Relaxed structures: amorphous Bi67Nb24Ti9 oxide

A learned potential made each cell by melting and quenching, and DFT then relaxed it at 0 K.

A cell of the glass, with its volume free (Bi25Nb9O66Ti3), relaxed in r2SCAN+rVV10:
103
Lattice="11.7806 0 0 0 11.7806 0 0 0 11.7806" pbc="T T T"
O 3.475 0.876 0.091
O 8.372 10.895 0.339
Nb 1.626 1.213 0.532
Bi 9.094 4.858 0.461
Bi 3.528 4.827 0.612
O 4.458 6.747 0.782
Bi 9.988 9.619 0.95
O 10.691 3.591 1.082
Bi 0.981 7.54 1.147
Bi 9.837 1.504 1.178
Bi 6.219 10.908 1.215
O 1.677 5.557 1.303
O 10.469 6.347 1.437
O 6.197 8.446 1.442
O 1.706 2.723 1.614
Nb 6.288 2.708 1.715
O 1.55 11.653 1.916
O 5.808 1.016 2.228
O 8.044 3.038 2.231
O 2.724 8.708 2.161
Nb 4.473 7.923 2.349
O 10.374 11.276 2.308
O 5.247 4.012 2.475
O 9.288 8.578 2.655
O 4.8 9.951 2.82
Bi 0.063 3.836 2.945
O 8.068 6.147 2.89
O 7.433 10.654 2.948
O 10.975 1.833 3.215
Nb 9.771 6.876 3.177
O 3.829 6.45 3.385
O 0.168 7.052 3.438
Bi 2.538 10.588 3.472
O 0.399 9.908 3.831
Nb 11.219 11.777 3.945
Bi 3.367 4.084 4.141
O 10.037 4.808 4.105
O 5.462 7.987 4.194
Nb 6.415 9.747 4.195
Bi 7.889 4.481 4.362
O 1.127 0.431 4.793
O 1.521 3.311 5.044
O 2.689 8.502 5.043
O 9.962 7.623 5.061
O 4.624 2.78 5.212
Ti 3.936 7.258 5.204
Bi 0.378 8.231 5.156
O 5.723 11.005 5.264
O 10.022 11.468 5.256
O 7.732 9.128 5.463
O 3.152 5.607 5.731
O 7.985 6.014 5.965
O 7.306 3.262 6.361
Bi 1.625 1.75 6.471
Ti 8.842 7.71 6.581
Bi 8.26 10.941 6.647
Bi 11.177 4.742 6.736
Ti 5.554 2.804 6.781
O 11.483 2.499 6.893
O 4.68 7.636 6.882
O 5.451 4.754 7.157
Bi 4.456 11.124 7.263
O 5.605 1.081 7.383
O 9.353 9.349 7.505
O 10.064 6.7 7.586
O 3.531 2.985 7.811
O 9.607 3.872 7.861
Bi 7.578 4.93 7.872
Bi 3.531 5.122 7.908
O 6.225 10.104 7.928
O 7.373 7.596 8.028
O 0.007 0.277 8.307
O 0.815 4.851 8.366
Nb 5.624 8.175 8.446
O 0.737 9.121 8.699
O 8.688 1.017 8.841
Bi 10.557 2.138 8.884
O 6.495 3.052 8.935
O 3.806 9.244 8.918
O 3.579 0.122 9.158
Bi 2.198 7.607 9.422
Nb 0.251 10.706 9.534
O 5.159 6.745 9.556
Bi 10.261 7.423 9.693
Bi 3.861 2.077 9.95
Bi 7.992 10.272 10.024
Nb 7.39 1.924 10.058
O 9.768 5.458 10.321
O 10.436 10.318 10.343
O 2.752 5.183 10.412
O 6.138 9.028 10.406
O 6.564 0.306 10.525
O 1.805 2.408 10.497
Bi 0.681 4.511 10.484
O 0.42 6.833 10.646
Bi 3.645 10.388 10.81
O 1.549 11.071 10.835
O 8.855 2.699 10.998
O 8.621 8.297 11.188
O 2.457 8.476 11.271
Bi 6.606 7.258 11.502
O 6.227 2.843 11.64
O 11.554 1.092 11.734

A cell of the glass, with its volume free (Bi24Nb8O64Ti4), relaxed in r2SCAN+rVV10:
100
Lattice="11.6822 0 0 0 11.6822 0 0 0 11.6822" pbc="T T T"
O 3.09 5.19 0.011
O 6.484 8.162 0.137
Bi 7.602 0.945 0.377
O 5.481 5.275 0.445
O 11.555 8.55 0.376
Bi 7.557 4.795 0.463
Ti 1.639 9.139 0.481
Bi 4.28 0.474 0.765
Bi 0.67 0.817 0.824
O 3.637 9.717 0.855
Ti 9.995 7.151 1.114
O 10.532 11.4 1.12
O 4.083 2.656 1.355
Nb 3.982 4.444 1.612
O 2.35 7.701 1.735
O 6.051 0.261 1.849
O 8.498 6.462 1.837
O 9.551 8.912 1.819
O 7.404 3.267 1.927
O 1.332 10.032 2.337
O 11.128 6.621 2.446
Bi 7.323 8.934 2.505
O 2.382 4.847 2.581
Nb 3.414 9.504 2.733
O 5.181 4.944 3.063
O 5.165 9.042 3.204
O 3.557 11.284 3.346
Bi 1.431 6.656 3.374
Bi 11.165 9.851 3.521
Bi 6.879 3.962 3.934
O 7.963 10.421 4.017
O 7.292 7.487 4.177
O 2.788 8.36 4.175
O 11.266 0.224 4.297
Bi 9.256 6.316 4.293
Bi 9.379 1.219 4.517
Bi 5.533 11.595 4.608
O 3.468 3.142 4.755
O 6.156 2.151 4.866
Bi 5.164 7.039 4.911
O 9.801 8.208 5.057
O 9.88 3.186 5.216
O 0.606 8.785 5.235
Bi 2.008 0.517 5.35
Bi 1.748 4.056 5.42
O 11.139 6.092 5.673
O 5.691 4.969 5.858
O 4.349 9.109 5.901
O 4.077 0.752 6.017
O 2.953 6.629 6.041
Bi 8.234 9.629 6.026
Nb 2.4 8.638 6.137
O 8.945 0.092 6.246
O 1.299 2.239 6.442
Bi 4.727 2.889 6.427
O 8.484 5.543 6.375
Ti 11.102 7.913 6.635
O 6.16 10.639 6.629
O 2.14 10.483 6.717
O 6.182 7.571 6.845
Bi 10.29 4.471 6.915
O 10.353 9.471 7.232
O 2.668 4.448 7.307
O 1.151 7.723 7.424
Bi 6.777 5.647 7.716
Nb 5.174 9.184 7.739
O 7.153 2.961 7.898
O 3.411 8.273 7.975
Nb 2.627 6.242 8.051
O 0.483 0.375 8.178
O 10.472 6.876 8.222
Bi 10.079 11.525 8.282
O 10.11 2.313 8.353
Bi 6.108 0.382 8.705
O 4.401 10.614 8.757
Bi 1.038 2.311 8.944
O 7.039 10.073 8.885
Nb 8.457 2.78 9.149
O 4.105 5.967 9.117
Bi 2.115 10.789 9.053
O 8.941 4.745 9.195
O 7.862 7.176 9.181
O 1.256 5.67 9.252
O 2.748 1.106 9.411
O 5.578 8.175 9.441
O 8.162 0.874 9.572
Ti 9.543 6.497 9.666
O 10.789 10.368 10.095
Nb 7.328 8.722 10.306
O 2.175 7.956 10.785
O 5.796 0.62 10.899
O 0.048 1.84 10.857
O 7.689 2.95 10.943
O 9.207 8.115 10.928
Bi 4.427 7.078 11.05
O 10.355 5.962 11.321
Bi 1.155 6.07 11.326
O 8.156 10.34 11.412
O 1.495 10.858 11.414
Nb 10.039 9.92 11.667

A cell of the glass, with its volume free (Bi23Nb9O63Ti3), relaxed in r2SCAN+rVV10:
98
Lattice="11.723 0 0 0 11.723 0 0 0 11.723" pbc="T T T"
Bi 1.138 0.878 0.265
Nb 6.026 5.475 0.311
O 2.808 11.156 0.542
Bi 1.336 8.697 0.618
O 10.871 8.749 0.579
O 9.263 10.786 0.769
O 2.325 2.765 0.893
O 4.54 4.47 0.942
Bi 8.456 1.196 1.001
O 4.902 1.638 1.022
O 7.519 4.54 0.971
Nb 10.256 6.842 1.285
O 9.863 2.855 1.74
Bi 4.865 11.403 1.73
O 0.272 6.844 1.877
Bi 6.859 8.435 1.923
O 5.825 6.507 2.073
O 7.006 11.614 2.08
O 8.909 7.983 2.241
O 0.319 11.352 2.269
O 9.815 5.374 2.373
Bi 3.844 2.723 2.508
Ti 8.376 4.009 2.525
O 7.474 2.442 2.746
Bi 10.008 10.082 2.681
O 9.456 0.567 2.906
O 2.636 0.856 3.015
Bi 10.883 2.143 3.535
Nb 1.514 11.238 3.747
O 7.546 5.153 3.783
O 5.13 0.951 3.895
Bi 2.297 5.289 3.876
Ti 5.996 6.041 3.994
O 6.269 8.027 3.995
O 0.972 9.369 4.026
O 8.045 10.11 3.971
Bi 7.452 0.569 4.112
O 4.647 4.912 4.098
O 9.54 3.625 4.436
O 3.274 10.406 4.497
Bi 10.135 5.905 4.714
O 0.299 4.877 4.801
O 2.845 6.953 4.934
O 0.638 0.262 5.183
Ti 4.412 11.64 5.229
O 9.992 1.185 5.426
O 2.5 3.847 5.457
Bi 7.242 9.022 5.631
O 9.196 7.897 5.767
Bi 1.993 8.652 5.763
O 5.922 10.932 5.793
O 6.369 6.39 5.917
O 0.126 7.446 6.178
O 9.587 10.361 6.43
O 3.441 0.908 6.454
Bi 9.193 3.095 6.547
Bi 4.259 3.275 6.62
Nb 10.901 11.709 6.685
O 9.899 5.135 6.787
Nb 10.538 8.594 6.914
Bi 0.896 4.476 7.018
O 0.192 9.995 7.038
O 11.242 2.81 7.312
Nb 5.973 6.011 7.647
O 6.917 4.197 7.711
O 4.281 5.144 7.755
O 2.461 2.894 7.896
O 0.761 0.609 8.08
O 9.888 0.694 8.106
Nb 2.555 0.998 8.229
O 5.04 7.641 8.202
O 4.843 2.172 8.628
O 10.13 7.989 8.614
O 3.528 11.027 8.586
O 7.34 6.732 8.868
O 0.048 5.341 9.143
Bi 9.648 5.814 9.092
Bi 6.782 2.728 9.231
Nb 10.825 2.038 9.32
O 9.47 3.263 9.466
Bi 3.053 6.878 9.507
Bi 6.266 8.202 9.989
O 2.663 0.962 10.221
O 0.569 2.72 10.226
O 2.661 4.852 10.292
O 6.014 4.273 10.446
O 3.272 8.958 10.545
Nb 3.597 10.772 10.494
O 10.506 0.752 10.709
Bi 10.342 10.223 10.68
O 4.846 6.742 10.768
Bi 3.809 3.148 10.922
O 1.399 7.084 10.983
O 0.708 10.409 10.968
Bi 0.677 4.932 11.143
O 5.307 10.906 11.187
O 10.166 6.112 11.316
O 7.185 7.168 11.721

A cell of the glass, with its volume free (Bi25Nb9O66Ti3), relaxed in r2SCAN+rVV10:
103
Lattice="11.7804 0 0 0 11.7804 0 0 0 11.7804" pbc="T T T"
O 5.366 5.559 0.022
O 8.476 4.251 0.104
O 2.45 0.192 0.208
Bi 7.648 6.15 0.208
O 6.268 0.294 0.336
Nb 10.469 8.376 0.37
O 11.772 7.059 0.47
O 6.079 9.329 0.615
O 4.695 2.525 0.82
Nb 7.435 10.486 0.866
Bi 1.746 1.98 1.231
O 11.289 4.318 1.184
Nb 1.58 10.39 1.233
Bi 4.09 4.537 1.332
O 8.791 9.012 1.367
O 11.541 9.736 1.387
O 7.388 2.115 1.724
Ti 11.346 5.933 1.977
O 9.707 6.769 1.96
Nb 5.504 1.367 2.144
O 1.005 0.236 2.355
O 4.72 11.553 2.521
O 2.506 9.697 2.627
O 7.588 11.402 2.568
O 1.023 6.847 2.803
O 6.819 7.322 2.919
Ti 8.505 7.791 3.074
O 1.796 3.973 3.197
O 10.116 0.691 3.291
O 3.99 2.248 3.326
Nb 8.267 1.221 3.523
Bi 11.257 2.885 3.608
Bi 4.648 8.174 3.629
O 9.049 3.049 3.837
O 11.228 5.129 3.797
O 6.326 1.99 3.888
Bi 10.918 10.591 3.911
Nb 1.738 5.607 4.008
O 3.489 6.36 3.961
O 8.903 9.274 4.011
Bi 7.524 4.702 4.217
Bi 2.896 11.45 4.161
O 8.824 6.537 4.589
O 5.478 4.428 5.016
Nb 4.683 2.556 5.076
O 3.648 9.598 5.058
O 8.139 0.739 5.251
O 0.992 10.916 5.255
O 11.584 2.677 5.643
O 5.394 7.55 5.551
O 4.11 0.865 5.733
O 3.173 3.554 5.794
O 1.205 5.812 5.797
Bi 10.365 5.723 5.914
Bi 1.199 8.62 5.927
O 10.185 10.564 5.978
O 8.167 4.35 6.244
Bi 8.747 9.023 6.24
O 10.82 7.799 6.347
Bi 4.392 5.708 6.536
O 6.133 2.18 6.644
Bi 1.377 3.525 7.015
Bi 8.27 2.13 7.064
Bi 4.669 8.994 7.124
O 7.429 10.641 7.213
O 2.782 7.966 7.289
Bi 11.765 11.675 7.391
Bi 5.479 0.344 7.622
O 1.798 1.494 7.596
O 5.856 4.685 7.736
O 0.737 9.671 7.725
O 8.954 6.4 7.756
O 5.379 7.218 8.126
Nb 7.535 5.159 8.277
O 8.98 9.12 8.609
O 7.313 0.935 8.788
O 2.856 3.98 8.783
O 8.318 3.648 8.94
Bi 10.371 7.58 9.004
Nb 8.05 10.794 9.029
O 9.844 11.757 8.96
O 3.826 9.365 9.387
O 4.23 0.613 9.459
Bi 1.869 8.575 9.537
O 0.802 11.709 9.533
Bi 2.273 1.541 9.699
O 0.501 5.212 9.707
O 6.317 10.337 9.674
O 7.092 6.093 9.888
Ti 2.214 5.036 10.083
O 3.093 6.685 10.059
Bi 5.14 7.392 10.233
O 10.992 9.247 10.601
Bi 10.798 0.04 10.902
O 9.374 7.188 10.921
Bi 10.604 3.735 11.017
Bi 4.565 10.85 10.995
O 8.525 10.807 11.111
O 9.445 1.826 11.248
Bi 7.397 2.36 11.308
O 0.281 2.065 11.398
O 2.218 9.375 11.59
O 2.528 4.206 11.734
